Relaxed point defects in BaV2SeO8 (Pnma)

Each is one defect in a periodic cell, named by the atoms that it adds and removes. Nearby atoms may have rearranged, and its site needn't be the most stable one. Unless it was free, the lattice is the bulk crystal's, which may come from another functional.

Se in place of one O atom (Ba8O63Se9V16, charge +2), loosely relaxed in r2SCAN:
96
Lattice="0 5.3655 -9.0204 0 -5.3655 -9.0204 -14.0513 0 0" pbc="T T T"
O -1.832 -0.22 -17.464
O -0.075 -1.063 -15.756
Se -8.471 -1.386 -15.46
O -6.839 -1.189 -15.491
O -3.072 1.233 -15.384
Ba -5.824 1.504 -15.388
O -4.382 -1.393 -14.699
O -8.876 -0.184 -14.227
O -0.708 1.582 -14.14
O -11.538 0.272 -14.012
V -9.981 1.4 -14.012
V -2.302 1.289 -13.882
V -11.647 -1.241 -13.155
V -4.152 -1.33 -13.111
O -2.628 -0.261 -13.051
O -3.06 -2.804 -12.861
O -5.355 0.195 -12.871
O -13.197 -1.553 -12.78
O -3.006 2.557 -12.847
O -5.639 -2.579 -12.689
O -5.643 2.82 -12.669
O -9.743 1.469 -12.421
Ba -7.894 -1.333 -11.796
O -10.744 -1.297 -11.619
Se -5.514 1.433 -11.607
O -7.131 1.24 -11.302
Ba -1.321 -1.572 -11.059
O -0.137 1.109 -11.106
O -0.133 -3.988 -11.044
O -4.007 -1.199 -10.862
Se -12.544 1.367 -10.942
Ba -1.184 3.883 -10.906
O -3.962 4.135 -10.837
O -2.746 -3.922 -10.192
O -2.686 1.451 -10.155
O -11.998 -2.965 -9.928
O -12.602 2.749 -9.905
V -10.675 -1.582 -9.83
O -9.634 -0.123 -9.679
O -9.907 2.669 -9.673
O -9.318 -2.624 -9.579
O -6.353 -1.567 -9.624
O -6.331 3.8 -9.625
V -11.146 4.001 -9.494
V -4.765 -1.251 -9.353
V -4.744 4.097 -9.341
Se -13.011 -0.295 -9.145
V -9.325 1.331 -8.656
V -9.235 -4.182 -8.625
V -2.988 -4.005 -8.6
V -2.96 1.348 -8.57
O -4.503 -5.064 -8.519
O -4.511 0.309 -8.532
O -11.6 -1.09 -8.361
O -1.854 -0.266 -8.42
O -4.048 -2.533 -8.328
O -7.751 1.524 -8.266
O -4.038 2.815 -8.308
O -7.692 -4.413 -8.166
O -1.401 -2.828 -8.175
O -1.402 2.556 -8.114
O -11.406 4.014 -7.896
O -10.187 -4.06 -7.248
Ba -12.991 -3.978 -7.171
O -10.19 1.245 -7.218
Se -1.522 -1.42 -7.145
Se -1.661 3.991 -7.134
O -13.931 -1.153 -6.939
Ba -12.949 1.852 -6.759
O -6.93 -1.182 -6.694
Se -8.544 -1.351 -6.429
Ba -5.846 1.461 -6.387
O -3.068 1.193 -6.346
O -4.346 -1.41 -5.657
O -8.48 -2.785 -5.416
O -8.459 2.562 -5.387
O -11.156 -2.581 -5.259
O -11.028 2.867 -5.155
O -8.741 -0.169 -5.127
O -11.418 0.303 -5.019
O -0.751 1.573 -4.984
V -9.891 1.338 -4.916
V -2.351 1.258 -4.82
V -11.755 -1.257 -4.2
V -4.103 -1.349 -4.064
O -2.587 -0.281 -3.967
O -5.281 0.196 -3.872
O -13.346 -1.405 -3.831
O -9.71 1.457 -3.322
O -10.916 -1.308 -2.745
Ba -8.131 -1.444 -2.585
Se -5.523 1.384 -2.598
O -7.141 1.173 -2.333
Se -12.552 1.17 -2.038
O -12.526 -0.077 -0.821
O -9.802 -0.115 -0.645

Se in place of one O atom (Ba8O63Se9V16, charge +4), loosely relaxed in r2SCAN:
96
Lattice="0 5.3655 -9.0204 0 -5.3655 -9.0204 -14.0513 0 0" pbc="T T T"
O -4.146 -0.026 -17.232
O -1.503 -0.018 -17.118
O -6.956 -1.019 -15.873
Se -8.561 -1.268 -15.495
O -3.003 1.349 -15.182
Ba -5.761 1.399 -15.05
O -4.316 -1.216 -14.555
O -8.664 -0.037 -14.236
O -11.343 0.102 -14.232
O -0.541 1.38 -14.187
V -10.013 1.344 -13.954
V -2.119 1.344 -13.76
V -11.765 -1.333 -13.254
V -4.004 -1.247 -12.977
O -13.36 -1.395 -12.865
O -5.589 -2.671 -12.755
O -2.861 -2.665 -12.828
O -2.632 -0.103 -12.82
O -2.706 2.739 -12.774
O -5.4 0.077 -12.584
O -5.449 2.718 -12.557
O -9.84 1.384 -12.359
O -10.913 -1.303 -11.8
Ba -8.14 -1.242 -11.743
Se -5.543 1.376 -11.409
O -0.179 -4.002 -11.257
O -7.191 1.365 -11.276
O -0.309 1.322 -11.205
Se -12.585 -4.043 -11.106
Se -12.721 1.306 -11.096
O -6.956 -4.038 -11.048
Ba -1.106 -1.421 -10.823
Ba -1.101 4.087 -10.806
O -3.953 -1.413 -10.715
O -4.017 4.088 -10.618
O -2.814 1.311 -10.071
O -2.63 -4.058 -10.032
O -12.398 -2.762 -9.911
O -12.562 0.004 -9.907
O -12.557 2.601 -9.89
O -9.709 -2.601 -9.788
O -9.791 -0.066 -9.722
O -9.782 2.814 -9.718
O -6.391 -1.776 -9.628
V -11.169 -1.26 -9.617
V -11.234 3.921 -9.622
O -6.565 4.611 -9.566
Se -6.829 -4.387 -9.298
V -4.792 -1.465 -9.255
V -4.799 4.085 -9.16
V -9.327 -4.05 -9.015
V -9.284 1.371 -8.77
V -3.032 1.272 -8.483
V -2.775 -4.001 -8.43
O -4.442 0.052 -8.383
O -7.678 1.386 -8.45
O -4.521 2.58 -8.392
O -4.189 -2.815 -8.267
O -1.676 -0.06 -8.186
O -1.782 2.745 -8.198
O -1.468 -2.67 -8.137
O -11.349 -1.357 -8.021
O -11.403 4.045 -8.026
O -9.783 -4.067 -7.433
Ba -12.875 -4.059 -7.251
O -10.085 1.353 -7.293
Ba -12.854 1.341 -7.164
Se -1.393 -1.318 -6.985
Se -1.455 3.972 -6.983
O -13.806 -1.254 -6.899
O -13.863 3.886 -6.907
O -6.901 -1.527 -6.805
Se -8.529 -1.411 -6.501
Ba -6.044 1.296 -6.375
O -3.264 1.318 -6.26
O -4.27 -1.46 -5.568
O -8.495 -0.051 -5.401
O -8.433 2.708 -5.429
O -11.303 -2.752 -5.261
O -8.603 -2.698 -5.292
O -0.777 1.365 -5.295
O -11.224 0.087 -5.172
O -11.182 2.638 -5.191
V -9.9 1.346 -5.057
V -2.35 1.332 -4.846
V -11.807 -1.344 -4.271
V -4.002 -1.407 -3.987
O -13.405 -1.304 -3.894
O -2.783 -0.071 -3.809
O -5.491 0.071 -3.749
O -9.544 1.353 -3.478
Ba -8.245 -1.464 -2.818
O -10.98 -1.408 -2.806
Se -5.216 1.396 -2.737
O -12.514 -0.011 -0.933
O -9.88 -0.023 -0.849

Se in place of one O atom (Ba8O63Se9V16, charge +1, atomic moments summing to 0.9 μB), loosely relaxed in r2SCAN:
96
Lattice="0 5.3655 -9.0204 0 -5.3655 -9.0204 -14.0513 0 0" pbc="T T T"
O -1.844 -0.227 -17.46
O -0.051 -1.07 -15.79
Se -8.458 -1.389 -15.464
O -6.824 -1.195 -15.53
O -3.1 1.224 -15.38
Ba -5.855 1.5 -15.388
O -4.379 -1.403 -14.694
O -8.835 -0.168 -14.241
O -0.723 1.563 -14.173
O -11.507 0.283 -14.022
V -9.983 1.39 -14.018
V -2.311 1.275 -13.886
V -4.152 -1.333 -13.105
V -11.656 -1.241 -13.144
O -2.619 -0.274 -13.051
O -3.065 -2.812 -12.856
O -5.336 0.206 -12.875
O -2.996 2.557 -12.85
O -13.224 -1.546 -12.812
O -5.65 -2.56 -12.671
O -5.635 2.833 -12.662
O -9.723 1.472 -12.431
Ba -7.94 -1.323 -11.776
O -10.78 -1.27 -11.637
Se -5.506 1.438 -11.609
O -7.123 1.24 -11.316
O -0.133 1.133 -11.17
O -0.154 -4.019 -11.063
Ba -1.305 -1.589 -11.078
O -3.986 -1.196 -10.861
Se -12.544 1.356 -10.924
Ba -1.147 3.896 -10.902
O -3.94 4.141 -10.839
O -2.749 -3.921 -10.187
O -2.679 1.452 -10.155
O -12.612 2.746 -9.89
O -12.089 -2.998 -9.826
V -10.699 -1.614 -9.786
O -9.913 2.669 -9.661
O -6.317 3.799 -9.653
O -9.299 -2.656 -9.624
O -6.338 -1.569 -9.645
O -9.586 -0.101 -9.639
V -11.146 3.978 -9.477
V -4.755 -1.247 -9.357
V -4.735 4.1 -9.349
Se -13.044 -0.268 -9.152
V -9.229 -4.174 -8.644
V -2.993 -4.006 -8.596
V -9.308 1.313 -8.639
V -2.958 1.344 -8.572
O -4.512 -5.066 -8.519
O -4.524 0.317 -8.54
O -1.885 -0.274 -8.414
O -4.06 -2.535 -8.325
O -11.653 -1 -8.318
O -7.72 1.523 -8.279
O -4.042 2.816 -8.314
O -7.681 -4.416 -8.197
O -1.414 -2.839 -8.164
O -1.402 2.544 -8.111
O -11.404 4.005 -7.877
O -10.171 -4.039 -7.253
Ba -12.966 -3.961 -7.162
O -10.156 1.262 -7.174
Se -1.571 -1.432 -7.127
Se -1.643 3.985 -7.132
O -13.998 -1.151 -6.883
Ba -12.914 1.835 -6.782
O -6.926 -1.185 -6.714
Se -8.541 -1.35 -6.428
Ba -5.867 1.461 -6.388
O -3.088 1.192 -6.347
O -4.351 -1.413 -5.652
O -8.465 -2.778 -5.416
O -8.432 2.576 -5.375
O -11.141 -2.562 -5.265
O -11.018 2.864 -5.151
O -8.725 -0.165 -5.132
O -11.421 0.306 -5.007
O -0.761 1.591 -5.019
V -9.892 1.348 -4.929
V -2.355 1.259 -4.827
V -11.751 -1.257 -4.196
V -4.093 -1.347 -4.061
O -2.567 -0.285 -3.977
O -5.255 0.211 -3.871
O -13.344 -1.427 -3.841
O -9.687 1.458 -3.335
O -10.92 -1.318 -2.737
Ba -8.157 -1.455 -2.586
Se -5.521 1.394 -2.595
O -7.137 1.158 -2.343
Se -12.559 1.18 -1.989
O -12.55 -0.107 -0.813
O -9.813 -0.115 -0.646

Se in place of one Ba atom (Ba7O64Se9V16, charge +2), loosely relaxed in r2SCAN:
96
Lattice="0 5.3655 -9.0204 0 -5.3655 -9.0204 -14.0513 0 0" pbc="T T T"
O -4.351 0.169 -17.395
O -1.695 0 -17.321
Se -1.421 -1.137 -16.025
O -13.818 -0.813 -15.774
Se -8.491 -1.408 -15.638
O -6.848 -1.256 -15.584
Ba -5.781 1.328 -15.342
Se -12.945 1.164 -15.183
O -2.695 1.367 -15.061
O -4.2 -1.213 -14.558
O -8.905 -0.125 -14.438
O -11.767 0.092 -14.396
V -10.01 1.345 -14.277
O -0.076 1.309 -13.996
V -1.942 1.36 -13.602
V -11.931 -1.453 -13.332
V -4.004 -1.332 -12.963
O -2.645 -2.54 -12.831
O -13.479 -1.599 -12.845
O -2.571 -0.005 -12.786
O -2.546 2.744 -12.794
O -5.378 -2.697 -12.741
O -5.346 0.056 -12.658
O -10.017 1.287 -12.669
O -5.326 2.646 -12.648
O -10.975 -1.34 -11.974
Ba -8.188 -1.373 -11.736
O -7.284 1.359 -11.58
Se -5.626 1.349 -11.506
O -0.234 1.316 -11.257
O -0.232 -4.048 -11.136
Se -12.633 1.302 -11.061
Se -12.632 -4.064 -11.02
O -3.848 -1.294 -10.753
Ba -1.056 -1.388 -10.708
O -3.847 4.043 -10.737
Ba -1.05 4.031 -10.706
O -2.801 -3.953 -10.223
O -12.458 -2.717 -9.912
O -12.54 -0.031 -9.931
O -2.568 1.479 -9.935
O -12.514 2.603 -9.901
O -9.801 -0.093 -9.796
O -9.768 2.739 -9.781
O -9.762 -2.627 -9.698
O -6.318 -1.167 -9.735
O -6.305 3.902 -9.694
V -11.131 -1.384 -9.55
V -11.133 3.988 -9.551
V -4.73 -1.275 -9.316
V -4.715 4.05 -9.291
V -9.311 1.313 -8.819
V -9.418 -4.052 -8.694
V -2.966 -3.959 -8.635
O -4.359 -2.731 -8.364
O -7.715 1.298 -8.386
V -2.884 1.39 -8.359
O -1.713 -2.574 -8.268
O -4.182 0.117 -8.311
O -7.854 -4.067 -8.179
O -4.135 2.723 -8.227
O -1.444 0.035 -8.053
O -11.337 -1.283 -7.967
O -1.305 2.799 -7.96
O -11.339 3.907 -7.967
O -10.184 1.309 -7.372
O -10.366 -4.062 -7.281
Ba -12.962 1.235 -7.302
Se -1.457 -1.373 -6.996
O -13.883 -1.561 -6.784
O -6.831 -1.485 -6.601
Se -8.468 -1.305 -6.623
Ba -5.9 1.351 -6.356
O -3.095 1.37 -6.175
O -4.208 -1.418 -5.53
O -8.563 -0.006 -5.49
O -8.634 2.668 -5.471
O -8.897 -2.579 -5.392
O -11.766 -2.95 -5.347
O -11.307 -0.032 -5.317
O -11.386 2.552 -5.295
V -10.048 1.288 -5.166
O -0.616 1.34 -5.191
V -2.192 1.365 -4.753
V -11.922 -1.386 -4.334
V -4.001 -1.32 -3.935
O -13.457 -1.169 -3.828
O -2.673 -0.082 -3.802
O -5.404 0.027 -3.71
O -9.771 1.281 -3.578
O -10.97 -1.476 -2.968
Ba -8.178 -1.286 -2.69
Se -5.523 1.351 -2.552
O -7.17 1.365 -2.391
O -12.486 -0.072 -0.92
O -9.799 -0.091 -0.693

Se in place of one V atom (Ba8O64Se9V15, charge +1), loosely relaxed in r2SCAN:
96
Lattice="0 5.3655 -9.0204 0 -5.3655 -9.0204 -14.0513 0 0" pbc="T T T"
O -4.318 0.069 -17.335
O -1.568 -0.023 -17.18
O -6.816 -1.339 -15.672
Se -8.464 -1.342 -15.546
Ba -5.904 1.342 -15.314
O -3.129 1.339 -15.241
O -4.29 -1.339 -14.575
O -8.604 0.001 -14.411
O -11.308 0.077 -14.219
O -0.659 1.34 -14.193
V -9.986 1.343 -14.022
V -2.254 1.339 -13.8
V -11.773 -1.335 -13.231
V -4.047 -1.342 -12.985
O -2.723 -2.615 -12.825
O -13.354 -1.313 -12.784
O -2.725 -0.072 -12.819
O -2.724 2.75 -12.819
O -5.461 -2.707 -12.683
O -5.47 0.02 -12.681
O -5.47 2.658 -12.681
O -9.765 1.343 -12.435
O -10.873 -1.36 -11.798
Ba -8.08 -1.352 -11.775
Se -5.591 1.338 -11.527
O -7.241 1.34 -11.366
Se -12.593 -4.022 -11.064
O -0.192 -4.018 -11.13
O -0.214 1.343 -11.148
Se -12.626 1.346 -11.043
Ba -1.157 -1.358 -10.809
Ba -1.157 4.044 -10.806
O -3.911 -1.348 -10.734
O -3.912 4.026 -10.734
O -2.735 -4.027 -10.055
O -2.743 1.339 -10.066
O -12.393 -2.724 -9.896
O -12.46 0.031 -9.867
O -12.464 2.656 -9.866
O -9.639 -2.688 -9.746
O -6.382 -1.342 -9.701
O -9.722 -0.115 -9.722
O -9.725 2.803 -9.72
O -6.383 4.02 -9.701
V -11.108 -1.294 -9.595
V -11.106 3.985 -9.595
V -4.789 -1.344 -9.296
V -4.79 4.022 -9.296
Se -9.307 -4.023 -8.782
V -9.271 1.342 -8.761
V -2.996 -4.027 -8.465
V -2.991 1.339 -8.476
O -7.751 -4.036 -8.343
O -4.316 -2.755 -8.314
O -4.313 0.068 -8.318
O -7.698 1.342 -8.309
O -4.312 2.611 -8.318
O -1.565 -2.665 -8.161
O -1.567 -0.025 -8.175
O -1.566 2.703 -8.174
O -11.299 -1.368 -8.002
O -11.299 4.059 -8.002
O -10.288 -4.022 -7.466
O -10.176 1.343 -7.347
Ba -13.005 -4.025 -7.23
Ba -12.973 1.341 -7.199
Se -1.442 -1.337 -7.019
Se -1.442 4.015 -7.017
O -13.842 -1.336 -6.856
O -13.842 4.017 -6.856
O -6.816 -1.345 -6.655
Se -8.464 -1.335 -6.525
Ba -5.892 1.341 -6.292
O -3.12 1.339 -6.227
O -4.29 -1.348 -5.554
O -8.606 -2.679 -5.391
O -8.608 -0.023 -5.374
O -8.612 2.711 -5.375
O -11.31 -2.758 -5.198
O -11.344 0.069 -5.205
O -0.653 1.34 -5.17
O -11.347 2.615 -5.205
V -10.018 1.343 -5.058
V -2.252 1.339 -4.785
V -11.773 -1.346 -4.211
V -4.046 -1.345 -3.963
O -13.353 -1.367 -3.76
O -2.723 -0.071 -3.805
O -5.463 0.018 -3.663
O -9.766 1.343 -3.473
O -10.872 -1.323 -2.78
Ba -8.079 -1.333 -2.754
Se -5.582 1.338 -2.512
O -7.231 1.34 -2.354
O -12.403 0.041 -0.88
O -9.655 0.016 -0.735

Se in place of one V atom (Ba8O64Se9V15, charge -1), loosely relaxed in r2SCAN:
96
Lattice="0 5.3655 -9.0204 0 -5.3655 -9.0204 -14.0513 0 0" pbc="T T T"
O -4.345 0.069 -17.308
O -1.596 -0.027 -17.143
Se -8.367 -1.364 -15.528
Ba -5.982 1.341 -15.282
O -3.173 1.339 -15.205
O -4.257 -1.354 -14.55
O -8.393 -0.147 -14.32
O -11.566 0.076 -14.171
O -0.68 1.338 -14.239
Se -10.148 1.34 -14.031
V -2.259 1.339 -13.787
V -11.851 -1.401 -13.249
V -4.021 -1.353 -12.959
O -2.686 -2.617 -12.811
O -13.433 -1.558 -12.802
O -2.697 -0.077 -12.799
O -2.695 2.754 -12.799
O -5.43 -2.709 -12.652
O -5.421 0.02 -12.655
O -5.419 2.658 -12.653
O -9.841 1.339 -12.435
O -10.941 -1.318 -11.834
Ba -8.161 -1.291 -11.78
Se -5.555 1.338 -11.504
O -7.201 1.34 -11.35
O -0.217 1.339 -11.199
O -0.286 -4.025 -11.101
Se -12.678 -4.026 -11.046
Se -12.615 1.339 -11.035
Ba -1.106 -1.337 -10.774
Ba -1.104 4.015 -10.774
O -3.873 -1.357 -10.696
O -3.872 4.037 -10.696
O -2.769 -4.025 -10.011
O -2.74 1.341 -10.047
O -12.493 -2.703 -9.91
O -12.489 0.023 -9.882
O -12.487 2.656 -9.883
O -9.724 -2.589 -9.839
O -6.367 -1.354 -9.764
O -6.367 4.033 -9.763
O -9.732 -0.063 -9.745
O -9.731 2.744 -9.746
V -11.047 -1.343 -9.618
V -11.046 4.024 -9.619
V -4.796 -1.348 -9.286
V -4.795 4.029 -9.286
V -9.291 -4.025 -8.866
V -9.252 1.34 -8.763
V -3.005 1.34 -8.458
V -3.028 -4.026 -8.422
O -7.746 -4.025 -8.259
O -4.344 -2.754 -8.287
O -4.328 0.073 -8.316
O -7.662 1.341 -8.347
O -4.326 2.609 -8.315
O -1.589 -0.025 -8.153
O -1.586 2.703 -8.151
O -1.594 -2.661 -8.122
O -11.298 -1.362 -8.027
O -11.297 4.039 -8.028
O -10.346 -4.026 -7.6
Ba -12.991 -4.025 -7.284
O -10.143 1.344 -7.338
Ba -12.886 1.34 -7.234
Se -1.436 -1.329 -6.992
Se -1.435 4.008 -6.991
O -13.836 -1.328 -6.871
O -13.834 4.01 -6.872
O -6.72 -1.26 -6.776
O -6.722 3.948 -6.771
Se -8.363 -1.315 -6.507
Ba -5.914 1.344 -6.279
O -3.134 1.339 -6.204
O -4.257 -1.334 -5.528
O -8.495 0.05 -5.394
O -8.503 2.639 -5.393
O -8.382 -2.531 -5.299
O -11.251 0.049 -5.254
O -0.65 1.341 -5.231
O -11.26 2.624 -5.249
O -11.577 -2.767 -5.141
V -9.945 1.339 -5.071
V -2.232 1.339 -4.78
V -11.852 -1.285 -4.228
V -4.02 -1.335 -3.937
O -13.432 -1.118 -3.78
O -2.685 -0.072 -3.791
O -5.43 0.022 -3.632
O -9.754 1.338 -3.473
O -10.942 -1.366 -2.813
Ba -8.161 -1.394 -2.759
Se -5.603 1.339 -2.482
O -7.252 1.34 -2.372
O -12.494 0.017 -0.889
O -9.724 -0.095 -0.818
